Relaxed surfaces of WCa2O5 (Pna21)

Miller indices refer to the conventional cell with roughly a = 7.1 Å, b = 10.6 Å, c = 5.4 Å. A slab's termination, or an adsorbate's site, needn't be the most stable one. Unless it was free, the lattice is the bulk crystal's, which may come from another functional.

A (010) slab (8 Ca, 20 O and 4 W atoms), relaxed in r2SCAN+U with the first 12 atoms held:
32
Lattice="5.4503 0 0 0 7.2224 0 0 0 24.9994" pbc="T T F"
O 2.543 2.781 10.698
Ca 1.473 4.971 10.77
O 3.703 5.403 11.139
O 5.306 2.168 11.197
O 1.738 0.462 12.109
Ca 4.079 0.074 12.325
Ca 4.079 3.685 12.675
O 1.738 4.073 12.89
O 5.306 5.779 13.803
O 3.703 1.792 13.86
Ca 1.473 1.36 14.23
O 2.543 6.392 14.301
O 4.522 6.799 7.719
Ca 1.327 6.915 7.947
O 0.927 1.714 8.73
O 2.533 5.139 8.685
Ca 4.209 2.287 9.106
O 5.166 4.401 9.056
W 4.121 5.854 9.261
O 2.954 0.359 9.719
O 0.253 6.826 10.108
W 1.411 1.393 10.543
W 1.411 5.004 14.456
O 0.253 3.215 14.892
O 2.954 3.97 15.28
W 4.121 2.242 15.738
O 5.166 0.79 15.944
Ca 4.209 5.898 15.893
O 2.533 1.528 16.314
O 0.927 5.325 16.27
Ca 1.327 3.303 17.052
O 4.522 3.188 17.28

A (100) slab (16 Ca, 40 O and 8 W atoms), relaxed in r2SCAN+U with the first 26 atoms held:
64
Lattice="5.4503 0 0 0 10.3292 0 0 0 29.3169" pbc="T T F"
O 5.268 0.781 11.877
W 1.415 5.787 12.423
Ca 1.473 9.477 12.407
O 2.581 1.279 12.491
O 3.703 9.108 12.839
O 0.978 3.943 12.867
O 5.306 6.444 13.215
W 4.14 0.622 13.283
Ca 4.198 4.312 13.299
O 2.543 5.945 13.828
O 4.463 2.192 14.196
O 0.182 10.136 14.339
Ca 1.354 2.407 14.584
Ca 4.079 7.922 14.732
O 2.907 0.194 14.978
O 1.738 8.138 15.12
O 5.268 4.384 15.489
Ca 1.473 6.017 16.018
W 1.415 9.707 16.034
O 2.581 3.885 16.102
O 3.703 6.386 16.45
O 0.978 1.222 16.478
O 5.306 9.05 16.826
Ca 4.198 0.852 16.91
W 4.14 4.543 16.894
O 2.543 9.548 17.44
O 1.076 7.863 7.808
Ca 4.212 7.893 7.791
O 0.326 0.462 7.922
O 2.979 9.706 7.955
O 5.088 4.577 8.142
W 1.287 9.543 8.682
Ca 1.373 5.899 8.967
O 2.463 3.834 9.075
O 3.546 6.383 9.229
W 4.089 4.463 9.593
Ca 4.11 0.619 9.665
O 5.197 8.889 9.752
O 1.969 10.307 10.236
O 4.64 2.831 10.275
O 0.082 5.346 10.761
Ca 1.378 2.663 10.979
Ca 4.161 7.356 11.21
O 2.912 4.92 11.413
O 1.765 7.336 11.465
O 4.49 2.994 17.852
O 0.186 5.41 17.904
Ca 1.436 2.973 18.106
Ca 4.103 7.666 18.337
O 2.807 4.984 18.556
O 1.915 7.498 19.042
O 4.694 0.023 19.081
O 2.472 1.44 19.565
W 1.364 5.867 19.724
Ca 1.385 9.71 19.652
O 0.82 3.946 20.088
O 5.188 6.495 20.242
Ca 4.099 4.43 20.349
W 4.013 0.786 20.634
O 2.363 5.752 21.175
O 0.254 0.624 21.362
O 3.051 9.867 21.395
Ca 1.487 2.436 21.526
O 3.801 2.467 21.509

A (110) slab (16 Ca, 40 O and 8 W atoms), relaxed in r2SCAN+U with the first 28 atoms held:
64
Lattice="5.4503 0 0 0 12.6038 0 0 0 26.3922" pbc="T T F"
W 1.415 3.273 11.007
O 0.978 10.321 11.028
O 4.463 12.518 11.114
O 5.306 4.266 11.28
Ca 4.198 10.266 11.593
Ca 1.354 12.564 11.555
Ca 4.079 6.347 11.677
W 1.415 8.556 11.72
O 1.738 6.746 11.871
O 2.543 4.209 12.068
O 0.978 2.017 12.428
Ca 4.198 2.567 12.57
O 5.306 8.471 12.746
O 2.543 9.231 12.963
O 5.268 11.462 13.429
O 2.581 12.222 13.646
Ca 1.473 5.523 13.822
O 3.703 6.073 13.964
O 5.268 3.881 14.324
O 4.463 1.344 14.521
Ca 1.354 1.743 14.715
W 4.14 12.138 14.672
Ca 4.079 8.13 14.837
Ca 1.473 10.427 14.799
O 2.581 3.824 15.112
O 1.738 8.175 15.278
W 4.14 4.816 15.385
O 3.703 10.372 15.364
O 5.263 7.102 7.541
O 2.555 8.077 7.894
O 3.73 1.913 8.094
Ca 1.531 1.543 8.219
O 5.444 12.361 8.424
O 4.693 9.676 8.537
W 4.2 7.94 8.675
Ca 1.486 10.058 8.804
Ca 1.483 6.391 9.058
O 2.621 12.265 9.149
Ca 4.077 3.874 9.254
O 1.656 3.983 9.258
W 4.205 0.576 9.393
O 3.694 6.098 9.463
O 0.14 1.975 9.926
O 0.128 7.842 10.174
O 2.883 8.629 10.403
O 2.862 2.03 10.57
O 0.137 6.06 15.822
O 0.158 12.064 15.989
O 2.853 0.248 16.218
O 2.865 6.115 16.466
O 0.969 1.992 16.929
W 1.48 7.514 17
O 4.382 4.107 17.134
Ca 1.351 4.215 17.138
O 5.346 8.428 17.243
Ca 4.208 1.699 17.334
Ca 4.211 10.635 17.588
W 1.474 0.149 17.717
O 1.968 11.018 17.855
O 2.719 8.332 17.968
Ca 4.256 6.546 18.173
O 1.004 6.177 18.298
O 5.28 0.013 18.498
O 2.538 0.988 18.851

A (210) slab (32 Ca, 80 O and 16 W atoms), relaxed in r2SCAN+U with the first 64 atoms held:
128
Lattice="5.4503 0 0 0 21.8846 0 0 0 30.0599" pbc="T T F"
O 2.581 6.528 11.701
O 2.907 2.672 11.859
O 0.978 17.648 12.038
O 5.268 14.337 12.147
W 4.14 7.41 12.232
Ca 4.198 18.139 12.323
O 2.543 19.856 12.284
Ca 4.079 0.135 12.485
Ca 4.079 10.748 12.601
O 2.581 15.01 12.561
O 1.738 0.467 12.78
O 0.978 4.137 12.936
O 0.182 8.528 12.96
O 1.738 10.672 13.038
W 1.415 2.25 13.125
Ca 1.473 12.97 13.186
Ca 4.198 3.931 13.465
W 4.14 14.651 13.526
O 4.463 6.229 13.613
O 2.907 8.373 13.691
O 3.703 12.764 13.715
O 4.463 16.434 13.871
O 5.306 1.892 14.09
Ca 1.354 6.154 14.05
Ca 1.354 16.766 14.166
Ca 1.473 20.646 14.328
W 1.415 9.492 14.419
O 5.268 18.93 14.367
O 2.543 2.564 14.504
O 3.703 21.137 14.613
O 0.182 14.229 14.792
O 5.306 10.374 14.95
O 2.581 18.662 15.11
O 2.907 14.806 15.268
O 0.978 7.898 15.446
O 5.268 4.586 15.556
W 4.14 19.544 15.641
Ca 4.198 8.389 15.732
O 2.543 10.105 15.693
Ca 4.079 12.27 15.894
Ca 4.079 0.997 16.01
O 2.581 5.259 15.97
O 1.738 12.601 16.189
O 0.978 16.271 16.344
O 1.738 0.921 16.447
O 0.182 20.662 16.369
W 1.415 14.384 16.533
Ca 1.473 3.219 16.595
W 4.14 4.9 16.935
Ca 4.198 16.065 16.874
O 4.463 18.363 17.022
O 3.703 3.013 17.124
O 2.907 20.507 17.1
O 4.463 6.684 17.279
O 5.306 14.026 17.498
Ca 1.354 18.288 17.459
Ca 1.354 7.015 17.574
Ca 1.473 10.896 17.737
O 5.268 9.179 17.776
W 1.415 21.626 17.827
O 2.543 14.698 17.913
O 3.703 11.387 18.022
O 0.182 4.479 18.201
O 5.306 0.623 18.359
O 5.21 16.675 7.34
Ca 1.452 18.278 7.719
O 3.629 18.783 7.876
O 2.494 16.377 8.399
O 5.285 1.955 8.701
W 4.148 17.103 8.672
O 3.097 11.771 8.773
O 0.647 13.093 8.765
O 2.579 2.816 9.298
O 1.19 9.977 9.275
Ca 4.324 10.009 9.278
Ca 4.077 20.274 9.512
O 0.164 18.222 9.578
O 1.652 20.375 9.55
W 1.477 11.823 9.668
Ca 1.504 0.872 9.979
W 4.223 2.475 10.014
O 4.603 15.803 9.957
Ca 4.244 13.519 10.085
O 3.714 0.488 10.288
O 4.733 4.185 10.323
O 2.922 18.123 10.36
Ca 1.382 15.975 10.559
Ca 1.523 4.455 10.729
O 5.293 11.546 10.778
O 5.272 6.901 10.951
W 1.424 19.215 11.02
Ca 1.443 8.545 11.114
O 3.635 9.039 11.148
O 2.338 12.6 11.078
O 0.152 1.991 11.437
O 5.311 20.085 11.583
O 2.586 8.95 18.477
O 2.877 5.16 18.623
O 0.91 19.997 18.912
Ca 4.168 20.49 18.946
W 4.15 9.82 19.04
O 5.063 16.435 18.981
O 2.547 0.25 19.109
Ca 4.248 2.695 19.33
O 2.568 17.489 19.282
Ca 4.107 13.061 19.501
O 2.007 2.966 19.737
O 0.197 10.912 19.7
O 0.989 6.663 19.772
W 1.498 4.676 20.046
Ca 1.518 15.516 19.975
Ca 4.229 6.279 20.081
O 1.878 13.232 20.102
W 4.203 17.213 20.392
O 4.378 8.66 20.51
Ca 1.352 8.762 20.548
O 2.889 10.814 20.481
O 5.304 4.335 20.762
Ca 1.599 19.027 20.782
O 3.915 19.058 20.785
O 3.372 15.942 21.295
O 0.372 17.264 21.287
O 2.559 5.196 21.358
W 1.423 11.932 21.388
O 5.219 12.658 21.661
O 0.904 10.252 22.183
Ca 4.177 10.758 22.341
O 2.485 12.36 22.72
